Relaxed surfaces of Sr4Ge3O10 (I4/mmm)

Miller indices refer to the conventional cell with roughly a = 3.8 Å, c = 27.7 Å. A slab's termination, or an adsorbate's site, needn't be the most stable one. Unless it was free, the lattice is the bulk crystal's, which may come from another functional.

A (001) slab (3 Ge, 10 O and 4 Sr atoms), relaxed in r2SCAN:
17
Lattice="3.8168 0 0 0 3.8168 0 0 0 26.8026" pbc="T T F"
O 0 0 7.707
Sr 1.908 1.908 7.854
Ge 0 0 9.577
O 1.908 0 9.613
O 0 1.908 9.613
O 0 0 11.503
Sr 1.908 1.908 11.525
Ge 0 0 13.401
O 1.908 0 13.401
O 0 1.908 13.401
O 0 0 15.3
Sr 1.908 1.908 15.278
Ge 0 0 17.226
O 1.908 0 17.189
O 0 1.908 17.189
Sr 1.908 1.908 18.948
O 0 0 19.095
